Relaxed structures: R-3c AlF3(01-12) on Pnnm FeAs2(010)

3 cells of AlF3(01-12) on 5 of FeAs2(010), with [01-1-1] along [100]; the film is strained by +4.9% and −0.5% in the plane and −0.3% along its normal. The learned potential PET-MAD placed the film on the substrate, for up to three pairs of terminations. DFT then relaxed up to 6 Å on each side of the interface, with the rest of the substrate held and the rest of the film rigid, and the same atoms of each slab alone.

The interface (36 Al, 80 As, 108 F and 40 Fe atoms), relaxed in r2SCAN+rVV10:
264
Lattice="0 5.2411 0 -14.3178 0 0 0 0 57.6" pbc="T T F"
As -14.315 4.291 6.672
As -11.451 4.291 6.672
As -8.588 4.291 6.672
As -5.724 4.291 6.672
As -2.861 4.291 6.672
Fe -12.887 2.688 7.631
Fe -10.023 2.688 7.631
Fe -7.16 2.688 7.631
Fe -4.296 2.688 7.631
Fe -1.433 2.688 7.631
As -14.313 0.962 8.315
As -11.449 0.962 8.315
As -8.586 0.962 8.315
As -5.722 0.962 8.315
As -2.859 0.962 8.315
As -12.884 3.563 9.702
As -10.021 3.563 9.702
As -7.157 3.563 9.702
As -4.294 3.563 9.702
As -1.43 3.563 9.702
Fe -14.315 0.005 10.491
Fe -11.451 0.005 10.491
Fe -8.588 0.005 10.491
Fe -5.724 0.005 10.491
Fe -2.861 0.005 10.491
As -12.884 1.667 11.308
As -10.02 1.667 11.308
As -7.157 1.667 11.308
As -4.293 1.667 11.308
As -1.43 1.667 11.308
As -11.454 4.306 12.628
As -8.591 4.306 12.628
As -5.727 4.306 12.628
As -2.864 4.306 12.628
As 0 4.306 12.628
Fe -12.886 2.621 13.446
Fe -10.022 2.621 13.446
Fe -7.159 2.621 13.446
Fe -4.295 2.621 13.446
Fe -1.432 2.621 13.446
As -11.454 0.936 14.264
As -8.591 0.936 14.264
As -5.727 0.936 14.264
As -2.864 0.936 14.264
As 0 0.936 14.264
As -12.886 3.556 15.604
As -10.022 3.556 15.604
As -7.159 3.556 15.604
As -4.295 3.556 15.604
As -1.432 3.556 15.604
Fe -11.454 0 16.422
Fe -8.591 0 16.422
Fe -5.727 0 16.422
Fe -2.864 0 16.422
Fe 0 0 16.422
As -12.886 1.685 17.24
As -10.022 1.685 17.24
As -7.159 1.685 17.24
As -4.295 1.685 17.24
As -1.432 1.685 17.24
As -11.454 4.306 18.58
As -8.591 4.306 18.58
As -5.727 4.306 18.58
As -2.864 4.306 18.58
As 0 4.306 18.58
Fe -12.886 2.621 19.398
Fe -10.022 2.621 19.398
Fe -7.159 2.621 19.398
Fe -4.295 2.621 19.398
Fe -1.432 2.621 19.398
As -11.454 0.936 20.216
As -8.591 0.936 20.216
As -5.727 0.936 20.216
As -2.864 0.936 20.216
As 0 0.936 20.216
As -12.886 3.556 21.556
As -10.022 3.556 21.556
As -7.159 3.556 21.556
As -4.295 3.556 21.556
As -1.432 3.556 21.556
Fe -11.454 0 22.374
Fe -8.591 0 22.374
Fe -5.727 0 22.374
Fe -2.864 0 22.374
Fe 0 0 22.374
As -12.886 1.685 23.192
As -10.022 1.685 23.192
As -7.159 1.685 23.192
As -4.295 1.685 23.192
As -1.432 1.685 23.192
As -11.464 4.297 24.536
As -8.592 4.287 24.519
As -5.735 4.306 24.533
As -2.86 4.285 24.512
As -14.314 4.31 24.568
Fe -10.028 2.621 25.324
Fe -4.307 2.627 25.321
Fe -12.891 2.615 25.387
Fe -7.158 2.611 25.361
Fe -1.424 2.616 25.361
As -8.593 0.939 26.124
As -2.869 0.941 26.106
As -14.312 0.946 26.223
As -11.464 0.931 26.168
As -5.734 0.943 26.166
As -10.003 3.552 27.457
As -4.313 3.57 27.461
As -1.45 3.552 27.535
As -12.88 3.545 27.62
As -7.162 3.543 27.564
Fe -8.59 0.056 28.181
Fe -2.893 0.052 28.154
Fe -11.385 0.025 28.253
Fe -5.727 0.047 28.265
Fe -0.053 0.059 28.344
As -9.988 1.735 29.093
As -4.292 1.727 29.066
As -12.784 1.653 29.245
As -7.188 1.658 29.219
As -1.552 1.704 29.208
F -10.672 4.471 30.241
F -5.62 4.463 30.191
F -0.586 4.452 30.208
F -8.956 0.678 31.644
F -8.651 3.356 31.557
F -4.14 0.715 31.689
F -3.796 3.365 31.654
F -13.796 0.797 31.799
F -13.323 3.429 31.757
Al -7.637 1.889 31.91
Al -10.068 4.484 31.887
Al -5.229 4.497 31.896
Al -0.423 4.51 31.943
Al -12.423 1.906 31.991
Al -2.819 1.892 31.99
F -6.579 0.443 32.204
F -1.84 0.391 32.199
F -10.992 2.949 32.235
F -6.256 3.016 32.187
F -1.442 3.011 32.227
F -11.392 0.455 32.256
F -9.606 4.547 33.65
F -12.86 1.959 33.729
F -8.082 1.961 33.655
F -3.295 1.962 33.699
F -4.812 4.533 33.664
F -0.057 4.548 33.707
F -1.513 0.85 35.101
F -11.047 0.861 35.085
F -6.271 0.862 35.074
F -11.39 3.478 35.104
F -6.608 3.474 35.081
F -1.851 3.486 35.096
Al -12.41 2.005 35.442
Al -7.635 2.009 35.407
Al -2.859 2.012 35.435
Al -10.034 4.627 35.403
Al -5.256 4.629 35.41
Al -0.48 4.623 35.435
F -8.677 0.548 35.72
F -3.888 0.535 35.734
F -9.005 3.153 35.726
F -4.225 3.163 35.747
F -13.437 0.533 35.773
F -13.775 3.155 35.782
F -11.92 2.068 37.152
F -7.147 2.068 37.152
F -2.375 2.068 37.152
F -10.517 4.687 37.152
F -5.744 4.687 37.152
F -0.972 4.687 37.152
F -13.811 1.043 38.535
F -9.038 1.043 38.535
F -4.266 1.043 38.535
F -13.402 3.66 38.53
F -8.63 3.66 38.53
F -3.857 3.66 38.53
Al -12.412 2.162 38.875
Al -7.639 2.162 38.875
Al -2.867 2.162 38.875
Al -10.025 4.782 38.876
Al -5.253 4.782 38.876
Al -0.48 4.782 38.876
F -11.425 0.657 39.212
F -6.652 0.657 39.212
F -1.88 0.657 39.212
F -11.014 3.28 39.217
F -6.241 3.28 39.217
F -1.469 3.28 39.217
F -12.903 2.274 40.598
F -8.131 2.274 40.598
F -3.358 2.274 40.598
F -14.306 4.896 40.599
F -9.534 4.896 40.599
F -4.761 4.896 40.599
F -11.016 1.247 41.977
F -6.244 1.247 41.977
F -1.471 1.247 41.977
F -11.425 3.871 41.982
F -6.652 3.871 41.982
F -1.879 3.871 41.982
Al -12.411 2.369 42.322
Al -7.639 2.369 42.322
Al -2.866 2.369 42.322
Al -10.026 4.989 42.322
Al -5.253 4.989 42.322
Al -0.48 4.989 42.322
F -13.4 0.867 42.664
F -8.628 0.867 42.664
F -3.855 0.867 42.664
F -13.811 3.485 42.659
F -9.039 3.485 42.659
F -4.266 3.485 42.659
F -11.92 2.482 44.046
F -7.147 2.482 44.046
F -2.375 2.482 44.046
F -10.517 5.102 44.045
F -5.744 5.102 44.045
F -0.972 5.102 44.045
F -13.811 1.458 45.428
F -9.038 1.458 45.428
F -4.266 1.458 45.428
F -13.402 4.075 45.424
F -8.63 4.075 45.424
F -3.857 4.075 45.424
Al -10.029 5.197 45.737
Al -5.256 5.197 45.737
Al -0.483 5.197 45.737
Al -12.418 2.577 45.809
Al -7.646 2.577 45.809
Al -2.873 2.577 45.809
F -11.411 1.081 46.118
F -6.638 1.081 46.118
F -1.866 1.081 46.118
F -11.027 3.711 46.117
F -6.254 3.711 46.117
F -1.482 3.711 46.117
F -14.264 0.035 47.434
F -9.491 0.035 47.434
F -4.719 0.035 47.434
F -12.867 2.649 47.572
F -8.094 2.649 47.572
F -3.322 2.649 47.572
F -11.388 4.192 48.943
F -6.616 4.192 48.943
F -1.843 4.192 48.943
F -11.161 1.426 48.963
F -6.388 1.426 48.963
F -1.616 1.426 48.963
Al -10.025 0.071 49.086
Al -5.253 0.071 49.086
Al -0.48 0.071 49.086
Al -12.45 2.701 49.415
Al -7.677 2.701 49.415
Al -2.905 2.701 49.415
F -13.824 3.936 49.622
F -9.051 3.936 49.622
F -4.279 3.936 49.622
F -13.604 1.247 49.654
F -8.831 1.247 49.654
F -4.059 1.247 49.654
F -11.941 2.771 51.001
F -7.168 2.771 51.001
F -2.396 2.771 51.001

The strained slab of R-3c AlF3(01-12) alone (36 Al and 108 F atoms), relaxed in r2SCAN+rVV10:
144
Lattice="0 5.2411 0 -14.3178 0 0 0 0 34.56" pbc="T T F"
F -10.545 4.526 6.904
F -5.773 4.525 6.902
F -0.998 4.527 6.901
F -13.628 0.753 8.241
F -8.854 0.753 8.245
F -4.086 0.757 8.243
F -13.453 3.301 8.256
F -8.679 3.303 8.259
F -3.908 3.301 8.258
Al -10.031 4.56 8.483
Al -5.258 4.561 8.481
Al -0.486 4.56 8.482
Al -12.456 1.947 8.794
Al -7.681 1.948 8.795
Al -2.909 1.947 8.796
F -11.302 0.612 8.942
F -6.525 0.615 8.945
F -1.75 0.617 8.945
F -11.118 3.092 8.948
F -6.344 3.093 8.948
F -1.571 3.091 8.95
F -9.601 4.604 10.312
F -4.837 4.601 10.311
F -0.062 4.602 10.312
F -12.994 1.978 10.444
F -8.221 1.977 10.444
F -3.448 1.976 10.445
F -11.111 0.88 11.762
F -6.339 0.877 11.762
F -1.564 0.879 11.76
F -11.414 3.494 11.768
F -6.643 3.496 11.764
F -1.871 3.495 11.765
Al -12.453 2.042 12.144
Al -7.679 2.042 12.143
Al -2.906 2.041 12.144
Al -10.063 4.662 12.069
Al -5.29 4.661 12.069
Al -0.519 4.661 12.069
F -13.495 0.579 12.449
F -8.717 0.577 12.448
F -3.946 0.577 12.446
F -13.801 3.213 12.456
F -9.026 3.215 12.455
F -4.251 3.216 12.456
F -11.942 2.102 13.838
F -7.169 2.102 13.838
F -2.397 2.102 13.838
F -10.539 4.722 13.837
F -5.766 4.722 13.837
F -0.994 4.722 13.837
F -13.833 1.077 15.221
F -9.06 1.077 15.221
F -4.288 1.077 15.221
F -13.424 3.695 15.216
F -8.652 3.695 15.216
F -3.879 3.695 15.216
Al -12.434 2.196 15.561
Al -7.661 2.196 15.561
Al -2.889 2.196 15.561
Al -10.047 4.817 15.561
Al -5.274 4.817 15.561
Al -0.502 4.817 15.561
F -11.447 0.692 15.898
F -6.674 0.692 15.898
F -1.902 0.692 15.898
F -11.036 3.314 15.902
F -6.263 3.314 15.902
F -1.491 3.314 15.902
F -12.925 2.309 17.284
F -8.153 2.309 17.284
F -3.38 2.309 17.284
F -9.556 4.93 17.285
F -4.783 4.93 17.285
F -0.01 4.93 17.285
F -11.038 1.282 18.662
F -6.266 1.282 18.662
F -1.493 1.282 18.662
F -11.447 3.905 18.667
F -6.674 3.905 18.667
F -1.901 3.905 18.667
Al -12.433 2.404 19.008
Al -7.661 2.404 19.008
Al -2.888 2.404 19.008
Al -10.048 5.024 19.008
Al -5.275 5.024 19.008
Al -0.502 5.024 19.008
F -13.422 0.901 19.349
F -8.65 0.901 19.349
F -3.877 0.901 19.349
F -13.833 3.52 19.344
F -9.061 3.52 19.344
F -4.288 3.52 19.344
F -11.942 2.517 20.731
F -7.169 2.517 20.731
F -2.397 2.517 20.731
F -10.539 5.137 20.73
F -5.766 5.137 20.73
F -0.994 5.137 20.73
F -13.833 1.492 22.114
F -9.06 1.492 22.114
F -4.288 1.492 22.114
F -13.424 4.11 22.109
F -8.652 4.11 22.109
F -3.879 4.11 22.109
Al -10.051 5.231 22.423
Al -5.278 5.231 22.423
Al -0.505 5.231 22.423
Al -12.44 2.612 22.495
Al -7.668 2.612 22.495
Al -2.895 2.612 22.495
F -11.433 1.116 22.803
F -6.66 1.116 22.803
F -1.888 1.116 22.803
F -11.049 3.746 22.803
F -6.276 3.746 22.803
F -1.504 3.746 22.803
F -14.286 0.07 24.119
F -9.513 0.07 24.119
F -4.741 0.07 24.119
F -12.889 2.683 24.257
F -8.117 2.683 24.257
F -3.344 2.683 24.257
F -11.183 1.461 25.648
F -6.41 1.461 25.648
F -1.638 1.461 25.648
F -11.41 4.227 25.629
F -6.638 4.227 25.629
F -1.865 4.227 25.629
Al -10.047 0.106 25.772
Al -5.275 0.106 25.772
Al -0.502 0.106 25.772
Al -12.472 2.736 26.101
Al -7.699 2.736 26.101
Al -2.927 2.736 26.101
F -13.626 1.281 26.34
F -8.853 1.281 26.34
F -4.081 1.281 26.34
F -13.846 3.971 26.307
F -9.073 3.971 26.307
F -4.301 3.971 26.307
F -11.963 2.806 27.687
F -7.19 2.806 27.687
F -2.418 2.806 27.687
